Relaxed structures: I-42d CuGaS2(110) on Fddd Sc2Se3(001)

1 cell of CuGaS2(110) on 1 of Sc2Se3(001), with [1-1-1] along [110]; the film is strained by +3.6% and +2.5% in the plane and −2.2% along its normal. The learned potential PET-MAD placed the film on the substrate, for up to three pairs of terminations. DFT then relaxed up to 6 Å on each side of the interface, with the rest of the substrate held and the rest of the film rigid, and the same atoms of each slab alone.

The interface (12 Cu, 12 Ga, 24 S, 16 Sc and 24 Se atoms), relaxed in r2SCAN+rVV10:
88
Lattice="6.6451 0 0 2.197 6.2713 0 0 0 57.6" pbc="T T F"
Se 2.344 1.654 7.091
Se 6.494 4.615 7.089
Sc 4.418 3.141 7.462
Sc 7.741 3.138 8.947
Sc 3.322 0.005 8.957
Se 5.552 1.521 9.097
Se 3.286 4.755 9.099
Se 2.226 1.606 10.907
Se 6.619 4.666 10.907
Sc 4.42 3.136 11
Se 5.53 1.603 12.879
Sc 1.099 3.136 12.855
Se 3.312 4.668 12.879
Sc 0 0 14.738
Se 2.2 1.583 14.765
Sc 4.421 3.136 14.793
Se 6.643 4.688 14.765
Se 5.566 1.554 16.652
Sc 1.099 3.136 16.675
Se 3.276 4.718 16.652
Sc 0 0 18.606
Se 2.178 1.582 18.63
Se 6.664 4.689 18.63
Sc 3.322 0 20.489
Se 5.544 1.552 20.516
Sc 1.099 3.136 20.543
Se 3.298 4.719 20.516
Sc 0 0 22.426
Se 2.213 1.532 22.403
Se 6.629 4.739 22.403
Sc 3.338 0.002 24.342
Se 3.33 4.711 24.337
Se 5.54 1.519 24.388
Se 2.227 1.554 26.235
Sc 4.414 3.183 26.234
Se 6.607 4.708 26.26
Sc 2.231 6.212 26.257
Se 5.46 1.505 28.105
Se 3.3 4.654 28.12
Sc 5.428 6.264 28.132
S 2.111 1.35 30.074
Ga 6.639 2.166 30.1
S 6.436 4.519 30.109
Cu 4.246 5.336 30.363
S 5.404 1.393 31.91
Cu 3.214 2.115 31.911
Ga 7.569 5.352 31.932
S 3.059 4.436 32.017
S 2.036 1.356 33.765
Cu 6.506 2.194 33.774
S 6.441 4.524 33.771
Ga 4.259 5.31 33.788
S 5.348 1.367 35.601
Ga 3.159 2.166 35.609
S 3.13 4.495 35.613
Cu 7.599 5.314 35.612
S 2.025 1.368 37.45
Ga 6.483 2.165 37.442
S 6.453 4.495 37.437
Cu 4.275 5.315 37.44
S 5.354 1.36 39.281
Cu 3.178 2.179 39.28
S 3.123 4.503 39.268
Ga 7.58 5.302 39.277
S 2.032 1.36 41.104
Cu 6.499 2.179 41.107
S 6.446 4.503 41.117
Ga 4.259 5.301 41.109
S 5.348 1.367 42.936
Ga 3.159 2.166 42.944
S 3.13 4.495 42.948
Cu 7.599 5.314 42.947
S 2.025 1.368 44.785
Ga 6.483 2.165 44.776
S 6.453 4.495 44.772
Cu 4.275 5.315 44.774
S 5.342 1.338 46.607
S 3.134 4.511 46.592
Ga 7.584 5.278 46.617
Cu 3.172 2.189 46.663
S 6.42 4.457 48.434
Ga 4.274 5.344 48.443
S 1.948 1.379 48.463
Cu 6.288 2.096 48.577
Ga 3.589 2.31 49.719
Cu 7.868 5.557 49.758
S 3.176 4.483 50.242
S 5.369 1.352 50.524

The strained slab of I-42d CuGaS2(110) alone (12 Cu, 12 Ga and 24 S atoms), relaxed in r2SCAN+rVV10:
48
Lattice="6.6451 0 0 2.197 6.2713 0 0 0 34.56" pbc="T T F"
S 2.042 1.36 6.953
S 6.483 4.49 7.221
Ga 6.896 2.314 7.748
Cu 4.525 5.565 7.695
Cu 2.97 2.127 8.886
S 5.26 1.381 9.012
S 3.091 4.471 9.043
Ga 7.583 5.343 9.024
Cu 6.472 2.189 10.816
S 2.014 1.346 10.862
S 6.451 4.518 10.879
Ga 4.259 5.287 10.863
S 5.34 1.374 12.689
Ga 3.152 2.172 12.697
S 3.122 4.502 12.701
Cu 7.591 5.321 12.7
S 2.018 1.374 14.538
Ga 6.475 2.171 14.529
S 6.445 4.502 14.525
Cu 4.268 5.322 14.527
S 5.346 1.366 16.368
Cu 3.17 2.185 16.367
S 3.116 4.509 16.356
Ga 7.573 5.308 16.364
S 2.024 1.366 18.192
Cu 6.492 2.186 18.195
S 6.439 4.51 18.205
Ga 4.251 5.307 18.196
S 5.34 1.374 20.023
Ga 3.152 2.172 20.032
S 3.122 4.502 20.035
Cu 7.591 5.321 20.035
S 2.018 1.374 21.872
Ga 6.475 2.171 21.864
S 6.445 4.502 21.859
Cu 4.268 5.322 21.862
S 5.335 1.344 23.694
S 3.127 4.517 23.679
Ga 7.576 5.284 23.705
Cu 3.165 2.195 23.75
S 6.413 4.464 25.522
Ga 4.267 5.351 25.531
S 1.94 1.385 25.55
Cu 6.281 2.103 25.665
Ga 3.581 2.316 26.807
Cu 7.86 5.564 26.846
S 3.168 4.489 27.33
S 5.361 1.359 27.612
